Relaxed point defects in ZrO2 (P21/c)

Each is one defect in a periodic cell, named by the atoms that it adds and removes. Nearby atoms may have rearranged, and its site needn't be the most stable one. Unless it was free, the lattice is the bulk crystal's, which may come from another functional.

Y in place of one Zr atom (O48YZr23, charge +2, atomic moments summing to 0.9 μB), loosely relaxed in r2SCAN:
72
Lattice="6.0163 -5.2254 -5.2712 6.0163 5.2254 -5.2712 3.4307 0 10.5131" pbc="T T T"
O 8.486 0.812 -7.064
Zr 10.2 -0.257 -6.77
Zr 7.323 2.38 -6.399
O 9.01 -1.856 -5.928
O 10.894 1.264 -5.369
O 6.162 3.833 -5.257
O 6.301 -1.302 -5.17
O 11.415 -1.256 -5.163
O 8.079 1.74 -4.449
Zr 9.817 2.81 -4.169
Zr 9.978 -2.372 -4.107
Zr 6.878 0.218 -3.761
Zr 12.103 0.238 -3.78
O 8.679 -0.839 -3.467
O 8.052 -3.292 -3.441
O 10.527 1.341 -2.764
O 5.297 -3.884 -2.654
O 5.321 1.314 -2.748
O 5.803 -1.311 -2.55
O 10.991 -1.329 -2.541
O 5.736 3.822 -2.496
O 7.998 -3.899 -2.119
O 7.702 0.927 -1.871
O 12.917 0.963 -1.945
O 2.46 0.87 -1.74
Zr 14.562 -0.241 -1.584
Zr 4.195 -0.203 -1.536
Zr 9.417 -0.173 -1.539
Zr 6.35 -2.759 -1.12
Zr 6.481 2.383 -1.129
O 3.041 -1.757 -0.814
O 8.128 -1.631 -0.839
O 8.164 3.628 -0.849
O 4.892 1.278 -0.107
O 10.097 1.288 -0.148
O 5.38 -1.281 0.082
O 10.508 -1.281 0.071
O 7.328 -3.648 0.549
O 7.281 1.702 0.735
O 12.47 1.656 0.762
Zr 8.955 -2.422 1.005
Zr 8.976 2.833 1.061
Y 0.801 0.047 1.488
Zr 6.099 0.21 1.489
Zr 11.21 0.21 1.488
O 7.745 -0.971 1.801
O 2.751 -0.838 1.828
O 7.754 4.28 1.833
O 12.872 -0.962 1.874
O 9.624 -3.887 2.422
O 4.573 1.338 2.499
O 9.635 1.338 2.465
O 5.044 -1.355 2.745
O 10.083 -1.343 2.667
O 10.113 3.878 2.691
O 6.868 0.912 3.386
Zr 3.538 -0.265 3.7
Zr 8.529 -0.216 3.706
Zr 10.689 -2.761 3.995
Zr 5.683 -2.85 4.147
Zr 5.648 2.394 4.145
O 7.371 -1.71 4.479
O 7.261 3.579 4.484
O 9.319 -3.919 5.079
O 9.186 1.224 5.126
O 4.072 1.25 5.094
O 4.553 -1.291 5.347
O 6.374 1.689 6.05
Zr 8.061 2.787 6.345
Zr 8.135 -2.406 6.362
Zr 5.184 0.185 6.769
O 6.898 -0.911 7.088

Y in place of one Zr atom (O96YZr47, charge -1), relaxed in r2SCAN:
144
Lattice="-4.2926 10.4509 -5.2517 -4.2926 -10.4509 -5.2517 -6.8782 0 10.5326" pbc="T T T"
Y -7.687 0.185 -8.986
O -8.846 -1.408 -7.732
O -6.93 -4.356 -7.065
O -6.894 0.892 -6.967
Zr -10.352 -0.217 -6.766
Zr -8.122 -2.844 -6.35
Zr -8.115 2.378 -6.346
O -6.386 -1.753 -6.062
O -6.383 3.499 -6.057
O -4.581 -9.143 -5.428
O -4.531 -3.953 -5.371
O -4.515 1.273 -5.357
O -4.537 6.469 -5.369
O -9.694 1.256 -5.33
O -9.206 -1.272 -5.115
O -7.364 -3.491 -4.424
O -7.378 1.76 -4.392
O -7.376 6.957 -4.436
Zr -5.631 -2.396 -4.152
Zr -5.643 8.042 -4.157
Zr -5.616 -7.633 -4.146
Zr -10.779 -2.395 -4.136
Zr -5.629 2.828 -4.149
Zr -8.54 -5.013 -3.719
Zr -3.385 -5.004 -3.731
Zr -8.548 0.219 -3.71
Zr -3.389 0.22 -3.729
Zr -8.546 5.437 -3.723
Zr -3.386 5.436 -3.736
O -6.81 -6.103 -3.437
O -11.96 -0.874 -3.426
O -6.815 -0.873 -3.438
O -6.812 4.354 -3.437
O -5.043 -9.064 -2.675
O -10.116 -3.886 -2.73
O -4.97 -3.883 -2.743
O -10.123 1.344 -2.717
O -4.972 1.338 -2.738
O -4.966 6.535 -2.75
O -4.465 -6.557 -2.514
O -9.638 -1.35 -2.493
O -4.492 -1.346 -2.514
O -9.629 3.876 -2.502
O -4.483 3.87 -2.511
O -7.789 -4.363 -1.798
O -2.637 -4.35 -1.809
O -12.942 0.864 -1.791
O -7.797 0.861 -1.785
O -2.649 0.868 -1.812
O -7.791 6.091 -1.799
Zr -6.052 -5.456 -1.523
Zr -11.213 -0.226 -1.501
Zr -6.06 -0.222 -1.519
Zr -6.055 4.999 -1.523
Zr -8.972 -2.839 -1.091
Zr -3.833 -2.835 -1.106
Zr -8.976 2.39 -1.085
Zr -3.818 2.391 -1.098
Zr -8.97 7.617 -1.088
O -7.239 -6.975 -0.81
O -12.399 -1.74 -0.791
O -7.24 -1.749 -0.813
O -2.137 -1.729 -0.824
O -7.24 3.478 -0.811
O -2.102 3.498 -0.818
O -7.248 8.705 -0.799
O -10.534 -3.974 -0.106
O -5.405 -3.965 -0.111
O -10.542 1.262 -0.096
O -5.399 1.265 -0.11
O -10.545 6.496 -0.097
O -5.399 6.487 -0.109
O -10.061 -6.5 0.132
O -4.918 -6.495 0.123
O -10.056 -1.274 0.132
O -4.922 -1.27 0.119
O -10.048 3.966 0.125
O -4.916 3.956 0.122
O -8.218 -8.708 0.832
O -13.376 -3.49 0.841
O -8.219 -3.484 0.831
O -8.219 1.74 0.834
O -3.08 1.747 0.825
O -13.351 1.836 0.801
O -8.218 6.963 0.834
Zr -6.484 -7.623 1.114
Zr -11.621 -2.403 1.133
Zr -6.488 -2.395 1.11
Zr -11.645 2.838 1.109
Zr -6.487 2.828 1.11
Zr -9.399 -5.011 1.541
Zr -9.403 0.215 1.547
Zr -4.251 0.216 1.528
Zr -9.405 5.444 1.547
O -7.66 -6.088 1.809
O -7.659 -0.868 1.817
O -2.526 -0.868 1.803
O -12.809 4.385 1.825
O -7.668 4.352 1.819
O -12.715 -0.907 1.874
O -10.972 -3.89 2.538
O -5.819 -3.879 2.518
O -10.963 1.348 2.538
O -5.829 1.345 2.518
O -10.976 6.576 2.534
O -10.489 9.108 2.743
O -10.497 -6.564 2.758
O -10.424 -1.355 2.78
O -5.341 -1.351 2.75
O -10.49 3.888 2.77
O -5.342 3.876 2.751
O -8.638 -4.348 3.455
O -8.638 0.875 3.464
O -3.521 0.852 3.461
O -8.645 6.092 3.464
Zr -6.904 -5.438 3.737
Zr -6.911 -0.221 3.739
Zr -6.916 5.001 3.742
Zr -12.075 -5.448 3.756
Zr -12.066 -0.227 3.759
Zr -12.074 5.002 3.754
Zr -9.826 -8.051 4.177
Zr -9.824 -2.835 4.175
Zr -9.832 2.393 4.173
Zr -4.68 2.388 4.16
Zr -9.844 7.62 4.175
O -8.079 -6.944 4.42
O -8.087 -1.742 4.455
O -8.096 3.481 4.453
O -6.252 1.265 5.147
O -10.994 9.108 5.321
O -10.932 -6.48 5.39
O -10.928 -1.274 5.399
O -5.765 -1.267 5.377
O -10.923 3.945 5.395
O -9.077 -3.478 6.096
O -9.072 1.736 6.094
Zr -7.341 -2.39 6.373
Zr -7.342 2.828 6.374
Zr -5.108 0.218 6.79
O -8.534 -0.873 7.076
O -8.53 4.346 7.085
O -6.677 1.339 7.765
Zr -7.784 -0.222 9.001

Y in place of one Zr atom (O96YZr47, charge +1), loosely relaxed in r2SCAN:
144
Lattice="-4.2926 10.4509 -5.2517 -4.2926 -10.4509 -5.2517 -6.8782 0 10.5326" pbc="T T T"
Y -7.748 0.045 -9.006
O -8.844 -1.408 -7.725
O -6.63 1.22 -7.317
O -6.92 -4.323 -7.073
Zr -10.376 -0.216 -6.75
Zr -8.131 -2.839 -6.343
Zr -8.179 2.471 -6.344
O -6.433 -1.609 -6.066
O -6.433 3.57 -6.036
O -4.416 -9.141 -5.404
O -4.533 -3.957 -5.373
O -4.502 1.24 -5.376
O -4.541 6.458 -5.364
O -9.7 1.279 -5.321
O -9.218 -1.266 -5.114
O -7.278 1.597 -4.615
O -7.339 -3.494 -4.456
O -7.38 6.922 -4.441
Zr -5.631 -2.378 -4.154
Zr -5.628 2.818 -4.177
Zr -5.68 8.011 -4.157
Zr -5.6 -7.627 -4.134
Zr -10.786 -2.382 -4.126
Zr -8.54 -5.006 -3.731
Zr -3.372 -4.992 -3.729
Zr -8.544 0.212 -3.721
Zr -3.386 0.218 -3.726
Zr -8.56 5.424 -3.696
Zr -3.399 5.434 -3.741
O -6.814 -6.116 -3.437
O -11.967 -0.853 -3.401
O -6.837 -0.91 -3.404
O -6.859 4.267 -3.403
O -10.112 -3.879 -2.736
O -4.975 -3.862 -2.745
O -10.122 1.335 -2.702
O -4.957 1.342 -2.749
O -4.978 6.532 -2.745
O -4.984 -9.078 -2.643
O -4.488 -6.517 -2.514
O -9.642 -1.337 -2.49
O -4.49 -1.331 -2.522
O -9.661 3.866 -2.476
O -4.479 3.875 -2.516
O -7.79 -4.338 -1.817
O -2.638 -4.328 -1.822
O -7.757 0.923 -1.848
O -2.612 0.891 -1.828
O -7.781 6.097 -1.809
O -12.996 0.864 -1.68
Zr -6.082 -5.429 -1.524
Zr -11.226 -0.209 -1.481
Zr -6.055 -0.218 -1.519
Zr -6.054 4.987 -1.521
Zr -8.97 -2.816 -1.095
Zr -3.85 -2.833 -1.11
Zr -8.968 2.386 -1.077
Zr -3.803 2.395 -1.105
Zr -8.977 7.602 -1.087
O -7.251 -6.949 -0.776
O -12.402 -1.748 -0.795
O -7.249 -1.726 -0.789
O -2.163 -1.716 -0.814
O -7.252 3.494 -0.783
O -2.065 3.493 -0.808
O -7.259 8.711 -0.786
O -12.451 3.368 -0.638
O -10.53 -3.957 -0.111
O -5.414 -3.974 -0.099
O -10.569 1.281 -0.058
O -5.37 1.273 -0.114
O -10.549 6.475 -0.087
O -5.395 6.494 -0.108
O -10.057 -6.487 0.126
O -4.914 -6.516 0.129
O -10.06 -1.267 0.131
O -4.919 -1.274 0.121
O -4.902 3.954 0.114
O -10.059 3.956 0.154
O -13.386 -3.479 0.84
O -8.209 -3.499 0.84
O -8.2 1.721 0.82
O -3.021 1.716 0.807
O -8.22 6.972 0.841
O -8.231 -8.714 0.86
Zr -6.507 -7.641 1.136
Zr -11.627 -2.418 1.111
Zr -6.473 -2.409 1.122
Zr -6.472 2.831 1.112
Zr -11.545 2.865 1.233
Zr -9.392 -5.002 1.529
Zr -9.358 0.201 1.539
Zr -4.24 0.216 1.523
Zr -9.38 5.46 1.555
O -7.639 -0.88 1.824
O -2.516 -0.875 1.82
O -7.661 4.349 1.823
O -12.752 4.45 1.81
O -7.715 -6.16 1.902
O -12.684 -0.876 1.857
O -13.434 1.901 1.889
O -10.96 -3.89 2.527
O -5.851 -3.921 2.546
O -5.813 1.339 2.514
O -10.957 6.584 2.543
O -10.885 1.338 2.555
O -10.523 -6.558 2.726
O -5.32 -1.37 2.749
O -5.329 3.879 2.746
O -10.491 9.115 2.745
O -10.407 -1.365 2.786
O -10.475 3.881 2.779
O -8.664 -4.42 3.499
O -8.61 0.855 3.473
O -3.507 0.873 3.459
O -8.637 6.085 3.468
Zr -11.934 -0.279 3.735
Zr -6.887 -0.228 3.744
Zr -6.898 5.012 3.733
Zr -6.944 -5.492 3.793
Zr -12.097 -5.419 3.753
Zr -12.088 5.024 3.759
Zr -9.915 -7.987 4.049
Zr -9.795 -2.86 4.186
Zr -9.801 2.376 4.186
Zr -4.682 2.396 4.165
Zr -9.841 7.61 4.168
O -8.065 -1.769 4.447
O -8.086 3.484 4.444
O -6.243 1.267 5.144
O -11.028 9.065 5.296
O -10.891 -6.505 5.389
O -10.908 -1.294 5.386
O -5.758 -1.269 5.387
O -10.935 3.925 5.39
O -9.08 -3.464 6.101
O -9.067 1.73 6.087
Zr -7.358 2.84 6.342
Zr -7.332 -2.398 6.375
Zr -5.119 0.204 6.799
O -8.531 -0.882 7.089
O -8.542 4.356 7.082
O -6.694 1.353 7.742
Zr -7.791 -0.244 8.99

Cu in place of one Zr atom (CuO48Zr23, charge -1), loosely relaxed in r2SCAN:
72
Lattice="6.0163 -5.2254 -5.2712 6.0163 5.2254 -5.2712 3.4307 0 10.5131" pbc="T T T"
O 8.493 0.819 -7.072
Zr 10.337 -0.193 -6.849
Zr 7.4 -2.798 -6.401
Zr 7.362 2.358 -6.394
O 9.093 -1.732 -6.082
O 10.916 1.267 -5.334
O 6.264 -1.292 -5.168
O 6.302 3.935 -5.152
O 11.436 -1.255 -5.141
O 8.113 -3.45 -4.442
O 8.102 1.754 -4.448
Zr 9.867 -2.376 -4.179
Zr 9.828 2.841 -4.194
Zr 4.72 -2.447 -4.122
Zr 4.712 2.853 -4.118
Zr 6.927 0.201 -3.759
Zr 12.069 0.239 -3.74
O 8.679 -0.865 -3.465
O 5.346 1.282 -2.778
O 10.503 1.358 -2.74
O 5.156 -3.783 -2.632
O 5.875 -1.333 -2.545
O 11.002 -1.336 -2.516
O 5.712 3.761 -2.463
O 2.534 0.856 -1.815
O 7.676 0.865 -1.837
O 12.839 0.86 -1.805
O 7.655 -4.333 -1.676
Zr 4.277 -0.234 -1.553
Zr 14.564 -0.242 -1.577
Zr 9.402 -0.225 -1.538
Zr 6.472 -2.867 -1.14
Zr 6.484 2.387 -1.131
O 3.078 -1.77 -0.858
O 8.242 3.45 -0.879
O 8.223 -1.726 -0.821
O 4.913 1.272 -0.134
O 10.063 1.267 -0.132
O 5.39 -1.254 0.089
O 10.561 -1.269 0.098
Cu 1.234 0.168 0.81
O 7.234 1.749 0.821
O 12.39 1.742 0.791
O 7.209 -3.436 0.867
Zr 8.959 -2.395 1.08
Zr 8.977 2.832 1.062
Zr 6.045 0.218 1.515
Zr 11.213 0.219 1.506
O 2.636 -0.728 1.644
O 7.784 -0.858 1.799
O 12.922 -0.878 1.773
O 7.806 4.367 1.78
O 9.651 -3.884 2.491
O 9.618 1.345 2.486
O 4.494 1.373 2.509
O 4.897 -1.333 2.699
O 10.107 -1.345 2.717
O 10.131 3.87 2.716
O 6.794 0.844 3.458
Zr 3.279 -0.152 3.679
Zr 8.535 -0.234 3.723
Zr 5.612 -2.812 4.146
Zr 5.639 2.388 4.165
O 7.386 -1.791 4.404
O 7.406 3.461 4.429
O 9.331 -4.039 5.139
O 4.061 1.27 5.135
O 9.215 1.259 5.122
O 4.542 -1.266 5.357
O 6.392 1.744 6.084
Zr 5.211 0.208 6.762
O 6.948 -0.9 7.046

Cu in place of one Zr atom (CuO48Zr23, charge +1), loosely relaxed in r2SCAN:
72
Lattice="6.0163 -5.2254 -5.2712 6.0163 5.2254 -5.2712 3.4307 0 10.5131" pbc="T T T"
O 8.534 0.934 -7.063
Zr 10.314 -0.222 -6.86
Zr 7.391 -2.748 -6.433
Zr 7.368 2.424 -6.341
O 9.083 -1.705 -6.054
O 10.924 1.262 -5.357
O 6.232 -1.234 -5.176
O 11.433 -1.279 -5.137
O 6.226 4.034 -5.117
O 7.977 -3.32 -4.406
O 8.096 1.86 -4.342
Zr 9.847 -2.382 -4.16
Zr 9.944 2.665 -4.245
Zr 4.706 2.854 -4.111
Zr 12.123 0.164 -3.762
Zr 6.934 0.216 -3.747
O 8.711 -0.811 -3.491
O 5.357 1.273 -2.766
O 5.266 -3.806 -2.664
O 10.56 1.285 -2.745
O 5.879 -1.319 -2.557
O 11.012 -1.378 -2.529
O 5.658 3.725 -2.431
O 12.901 0.897 -1.89
O 7.7 -4.569 -1.83
O 7.674 0.823 -1.791
O 2.554 0.91 -1.805
Zr 14.578 -0.249 -1.584
Zr 4.281 -0.21 -1.535
Zr 9.413 -0.238 -1.546
Zr 6.468 -2.824 -1.195
Zr 6.505 2.384 -1.12
O 8.271 -1.851 -0.932
O 8.294 3.434 -0.857
O 3.013 -1.59 -0.614
O 4.909 1.253 -0.106
O 10.091 1.255 -0.131
O 5.465 -1.326 0.038
O 10.534 -1.285 0.105
O 7.289 -3.589 0.659
O 7.246 1.729 0.827
O 12.437 1.686 0.75
Cu 0.973 0.39 0.884
Zr 8.959 -2.42 1.058
Zr 8.998 2.792 1.079
Zr 6.06 0.218 1.496
Zr 11.2 0.223 1.523
O 7.743 -0.936 1.792
O 12.883 -0.894 1.812
O 7.828 4.317 1.788
O 1.886 -0.268 2.313
O 9.67 -3.875 2.46
O 4.444 1.307 2.512
O 9.613 1.338 2.501
O 4.775 -1.374 2.619
O 10.093 -1.316 2.716
O 10.15 3.869 2.74
O 6.769 0.83 3.426
Zr 8.538 -0.207 3.725
Zr 3.525 -0.236 3.838
Zr 5.67 -2.879 4.158
Zr 5.66 2.399 4.162
O 7.343 -1.731 4.438
O 7.378 3.483 4.433
O 9.238 -3.926 5.029
O 9.25 1.313 5.128
O 4.099 1.246 5.158
O 4.604 -1.285 5.369
O 6.427 1.71 6.067
Zr 8.146 -2.415 6.378
Zr 5.244 0.223 6.811
O 6.912 -0.965 7.147

Cu in place of one Zr atom (CuO48Zr23, charge +3), loosely relaxed in r2SCAN:
72
Lattice="6.0163 -5.2254 -5.2712 6.0163 5.2254 -5.2712 3.4307 0 10.5131" pbc="T T T"
O 8.668 1.016 -7.185
Zr 10.329 -0.282 -6.823
Zr 7.421 -2.795 -6.38
O 9.049 -1.62 -5.984
O 10.952 1.277 -5.367
O 6.37 3.851 -5.152
O 6.221 -1.304 -5.136
O 11.453 -1.267 -5.129
O 8.311 -3.587 -4.601
O 8.186 1.643 -4.562
Zr 9.915 2.598 -4.174
Zr 9.919 -2.366 -4.132
Zr 4.673 2.789 -4.056
Zr 6.967 0.16 -3.75
Cu 6.874 -4.127 -3.688
Zr 12.164 0.174 -3.74
O 8.645 -0.975 -3.359
O 5.377 1.222 -2.756
O 5.327 -3.896 -2.704
O 10.595 1.297 -2.743
O 5.84 -1.343 -2.522
O 11.041 -1.331 -2.483
O 5.725 3.73 -2.463
O 7.758 -4.198 -2.088
O 2.652 1.021 -1.918
O 7.777 0.957 -1.915
O 12.963 1.01 -1.904
Zr 9.423 -0.239 -1.51
Zr 14.591 -0.168 -1.542
Zr 4.308 -0.117 -1.536
Zr 6.505 -2.794 -1.094
Zr 6.551 2.387 -1.119
O 8.193 3.612 -0.829
O 8.156 -1.635 -0.713
O 2.679 -1.314 -0.315
O 4.983 1.282 -0.105
O 10.094 1.285 -0.145
O 5.26 -1.341 0.057
O 10.554 -1.293 0.123
O 7.378 -3.662 0.639
O 1.633 -0.898 0.66
O 12.459 1.628 0.684
O 7.326 1.65 0.765
Zr 8.977 -2.394 1.117
Zr 8.993 2.821 1.088
Zr 6.057 0.228 1.52
Zr 11.24 0.195 1.492
O 7.618 -1.072 1.926
O 12.86 -1 1.881
O 7.792 4.271 1.899
O 9.689 -3.905 2.53
O 4.515 1.348 2.542
O 9.646 1.289 2.473
O 4.591 -1.311 2.657
O 10.077 -1.333 2.741
O 10.116 3.849 2.766
O 6.861 0.932 3.355
Zr 8.51 -0.26 3.739
Zr 3.39 -0.085 3.844
Zr 10.717 2.25 4.05
Zr 5.618 -2.824 4.17
Zr 5.72 2.408 4.173
O 7.223 -1.589 4.598
O 7.484 3.533 4.553
O 9.244 1.235 5.11
O 9.314 -3.92 5.226
O 4.111 1.299 5.171
O 4.534 -1.256 5.386
O 6.484 1.605 6.012
Zr 8.053 -2.368 6.385
Zr 5.225 0.199 6.828
O 6.784 -1.105 7.367

Cu in place of one Zr atom (CuO48Zr23, atomic moments summing to 1 μB), loosely relaxed in r2SCAN:
72
Lattice="6.0163 -5.2254 -5.2712 6.0163 5.2254 -5.2712 3.4307 0 10.5131" pbc="T T T"
O 8.534 0.924 -7.062
Zr 10.318 -0.227 -6.866
Zr 7.387 -2.782 -6.399
Zr 7.348 2.432 -6.345
O 9.09 -1.698 -6.093
O 10.921 1.262 -5.353
O 6.237 -1.238 -5.171
O 6.22 3.966 -5.177
O 11.441 -1.271 -5.15
O 8.04 -3.319 -4.447
O 8.086 1.871 -4.34
Zr 9.941 2.671 -4.251
Zr 9.812 -2.39 -4.183
Zr 12.113 0.163 -3.754
Zr 6.932 0.217 -3.748
O 8.714 -0.788 -3.494
O 5.357 1.273 -2.774
O 5.268 -3.805 -2.651
O 10.545 1.293 -2.745
O 5.891 -1.328 -2.559
O 11.002 -1.369 -2.527
O 5.671 3.725 -2.449
O 12.878 0.891 -1.879
O 7.707 -4.539 -1.754
O 7.669 0.823 -1.785
O 2.563 0.898 -1.819
Zr 14.587 -0.231 -1.567
Zr 4.288 -0.217 -1.547
Zr 9.413 -0.236 -1.544
Zr 6.476 -2.831 -1.188
Zr 6.506 2.391 -1.121
O 8.272 -1.841 -0.92
O 8.298 3.414 -0.826
O 3.024 -1.612 -0.64
O 4.918 1.253 -0.118
O 10.087 1.251 -0.125
O 5.462 -1.318 0.041
O 10.534 -1.285 0.111
O 7.272 -3.56 0.698
O 7.241 1.734 0.837
O 12.421 1.699 0.76
Cu 0.96 0.345 0.918
Zr 8.965 -2.419 1.07
Zr 8.996 2.799 1.088
Zr 6.055 0.225 1.498
Zr 11.205 0.219 1.529
O 7.746 -0.928 1.79
O 12.9 -0.881 1.789
O 7.827 4.33 1.791
O 1.951 -0.25 2.382
O 9.68 -3.887 2.457
O 4.46 1.314 2.513
O 9.613 1.337 2.506
O 4.773 -1.375 2.615
O 10.092 -1.327 2.724
O 10.153 3.87 2.723
O 6.777 0.837 3.424
Zr 8.537 -0.219 3.726
Zr 3.509 -0.237 3.839
Zr 5.661 -2.876 4.16
Zr 5.653 2.401 4.153
O 7.322 -1.716 4.435
O 7.349 3.499 4.424
O 9.167 -3.893 5.016
O 9.244 1.286 5.123
O 4.094 1.253 5.162
O 4.604 -1.287 5.371
O 6.433 1.708 6.053
Zr 8.163 -2.444 6.361
Zr 8.147 2.859 6.375
Zr 5.257 0.219 6.802
O 6.928 -0.963 7.132

Cu in place of one Zr atom (CuO48Zr23, charge +2, atomic moments summing to 0.9 μB), loosely relaxed in r2SCAN:
72
Lattice="6.0163 -5.2254 -5.2712 6.0163 5.2254 -5.2712 3.4307 0 10.5131" pbc="T T T"
O 8.551 0.956 -7.069
Zr 10.314 -0.222 -6.865
Zr 7.389 -2.732 -6.445
Zr 7.378 2.436 -6.341
O 9.09 -1.71 -6.055
O 10.908 1.268 -5.366
O 11.428 -1.282 -5.152
O 6.232 -1.229 -5.174
O 6.208 4.075 -5.112
Cu 6.908 -4.811 -4.397
O 7.944 -3.334 -4.4
O 8.076 1.881 -4.323
Zr 9.85 -2.386 -4.158
Zr 9.934 2.657 -4.238
Zr 4.703 2.855 -4.113
Zr 12.12 0.159 -3.779
Zr 6.929 0.222 -3.743
O 8.705 -0.813 -3.502
O 5.349 1.292 -2.758
O 10.558 1.27 -2.75
O 5.325 -3.824 -2.674
O 5.854 -1.302 -2.556
O 11.012 -1.39 -2.546
O 5.727 3.765 -2.459
O 7.784 -4.53 -1.951
O 12.917 0.909 -1.927
O 7.673 0.817 -1.783
O 2.545 0.92 -1.801
Zr 9.415 -0.241 -1.555
Zr 4.26 -0.195 -1.521
Zr 6.434 -2.774 -1.183
Zr 6.502 2.38 -1.123
O 8.273 -1.885 -0.968
O 8.28 3.483 -0.873
O 2.988 -1.552 -0.567
O 4.906 1.263 -0.105
O 10.094 1.255 -0.137
O 5.457 -1.322 0.04
O 10.523 -1.293 0.098
O 7.303 -3.633 0.599
O 12.462 1.656 0.738
O 7.252 1.729 0.816
Zr 8.952 -2.433 1.047
Zr 9.002 2.78 1.083
Zr 6.063 0.223 1.49
Zr 11.199 0.217 1.516
O 7.732 -0.957 1.784
O 12.884 -0.907 1.828
O 7.824 4.303 1.779
O 1.897 -0.203 2.279
O 9.664 -3.869 2.453
O 4.431 1.285 2.509
O 9.619 1.336 2.497
O 4.794 -1.393 2.629
O 10.09 -1.309 2.712
O 10.143 3.867 2.743
O 6.763 0.821 3.421
Zr 8.535 -0.205 3.722
Zr 8.554 4.97 3.665
Zr 3.602 -0.274 3.875
Zr 5.687 -2.903 4.158
Zr 5.662 2.397 4.16
O 7.377 3.481 4.431
O 7.344 -1.728 4.452
O 9.23 -3.917 5.017
O 9.256 1.326 5.123
O 4.111 1.231 5.16
O 4.624 -1.304 5.382
O 6.435 1.704 6.065
Zr 8.135 -2.403 6.382
Zr 5.243 0.227 6.824
O 6.89 -0.981 7.173

Cu in place of one Zr atom (CuO96Zr47, charge -3), relaxed in r2SCAN:
144
Lattice="-4.2926 10.4509 -5.2517 -4.2926 -10.4509 -5.2517 -6.8782 0 10.5326" pbc="T T T"
O -8.889 -1.475 -7.709
O -6.918 -4.354 -7.081
O -6.913 0.879 -6.857
Zr -10.276 -0.205 -6.82
Zr -8.122 -2.841 -6.372
Zr -8.118 2.339 -6.385
O -6.381 -1.787 -6.061
O -6.374 3.498 -6.065
O -4.717 -9.037 -5.515
O -4.531 -3.957 -5.371
O -4.508 1.275 -5.357
O -4.53 6.475 -5.378
O -9.688 1.246 -5.302
O -9.188 -1.274 -5.116
O -7.358 -3.497 -4.413
O -7.396 1.794 -4.355
O -7.349 6.971 -4.426
Zr -10.763 -2.396 -4.159
Zr -5.624 -2.398 -4.158
Zr -5.633 2.817 -4.159
Zr -5.564 -7.703 -4.128
Zr -5.586 8.099 -4.142
Zr -8.51 -5.032 -3.722
Zr -3.39 -5.009 -3.736
Zr -8.541 0.222 -3.717
Zr -3.393 0.212 -3.739
Zr -8.528 5.448 -3.733
Zr -3.38 5.438 -3.743
O -6.792 -6.119 -3.429
O -11.944 -0.882 -3.435
O -6.8 -0.864 -3.449
O -6.801 4.362 -3.445
O -4.964 6.503 -2.767
O -10.103 -3.896 -2.741
O -4.96 -3.881 -2.742
O -10.117 1.341 -2.708
O -4.98 1.328 -2.745
O -5.147 -9.007 -2.602
O -4.425 -6.543 -2.52
O -9.626 -1.359 -2.501
O -4.483 -1.351 -2.513
O -9.626 3.872 -2.501
O -4.483 3.853 -2.518
O -7.778 -4.378 -1.793
O -2.622 -4.338 -1.812
O -7.803 0.84 -1.77
O -12.908 0.87 -1.816
O -2.661 0.862 -1.823
O -7.785 6.083 -1.797
Zr -6.03 -5.471 -1.534
Zr -11.203 -0.238 -1.508
Zr -6.053 -0.224 -1.521
Zr -6.044 4.997 -1.533
Zr -8.966 -2.854 -1.099
Zr -3.801 -2.827 -1.094
Zr -8.98 2.383 -1.079
Zr -3.803 2.389 -1.095
Zr -8.947 7.622 -1.089
O -7.232 -6.979 -0.809
O -12.37 -1.771 -0.82
O -7.231 -1.767 -0.824
O -2.127 -1.702 -0.809
O -7.239 3.466 -0.822
O -2.139 3.535 -0.807
O -7.239 8.707 -0.802
O -10.518 -3.994 -0.112
O -5.388 -3.959 -0.116
O -10.551 1.248 -0.09
O -5.405 1.263 -0.116
O -10.539 6.49 -0.1
O -5.39 6.482 -0.121
O -10.056 -6.514 0.134
O -4.918 -6.487 0.12
O -10.043 -1.286 0.121
O -4.922 -1.268 0.119
O -10.056 3.949 0.127
O -4.924 3.954 0.117
O -8.206 -8.708 0.828
O -13.364 -3.503 0.823
O -8.216 -3.493 0.834
Cu -14.071 -0.002 0.842
O -8.224 1.737 0.838
O -13.396 1.81 0.832
O -3.096 1.755 0.833
O -8.212 6.954 0.834
Zr -6.464 -7.628 1.11
Zr -11.616 -2.406 1.138
Zr -6.483 -2.404 1.107
Zr -11.693 2.807 1.11
Zr -6.488 2.82 1.104
Zr -9.399 -5.028 1.548
Zr -4.243 0.218 1.533
Zr -9.41 5.432 1.543
Zr -9.418 0.2 1.553
O -7.657 -6.098 1.815
O -7.652 -0.867 1.805
O -2.539 -0.868 1.798
O -7.667 4.346 1.811
O -12.804 4.389 1.82
O -12.69 -0.935 1.871
O -10.97 -3.903 2.536
O -5.812 -3.887 2.514
O -10.971 1.341 2.538
O -5.836 1.341 2.512
O -10.97 6.577 2.529
O -5.346 -1.359 2.746
O -5.339 3.866 2.749
O -10.471 9.107 2.73
O -10.497 -6.589 2.764
O -10.39 -1.367 2.767
O -10.493 3.879 2.77
O -8.638 -4.353 3.46
O -3.535 0.825 3.469
O -8.635 0.87 3.46
O -8.646 6.075 3.457
Zr -6.909 -5.453 3.745
Zr -12.163 -0.217 3.713
Zr -6.908 -0.225 3.733
Zr -6.916 4.993 3.737
Zr -12.076 -5.469 3.764
Zr -12.072 4.995 3.756
Zr -9.845 -8.105 4.221
Zr -9.836 -2.826 4.169
Zr -9.841 2.38 4.171
Zr -4.66 2.372 4.153
Zr -9.845 7.627 4.17
O -8.092 -6.957 4.432
O -8.083 -1.746 4.452
O -8.092 3.471 4.451
O -6.24 1.258 5.139
O -10.967 9.125 5.3
O -10.923 -6.473 5.387
O -10.935 -1.273 5.392
O -5.76 -1.273 5.371
O -10.911 3.947 5.392
O -9.077 -3.473 6.095
O -9.06 1.723 6.09
Zr -7.342 -2.388 6.374
Zr -7.333 2.817 6.378
Zr -5.091 0.213 6.781
O -8.528 -0.875 7.084
O -8.526 4.331 7.084
O -6.658 1.314 7.749
Zr -7.761 -0.2 9.02
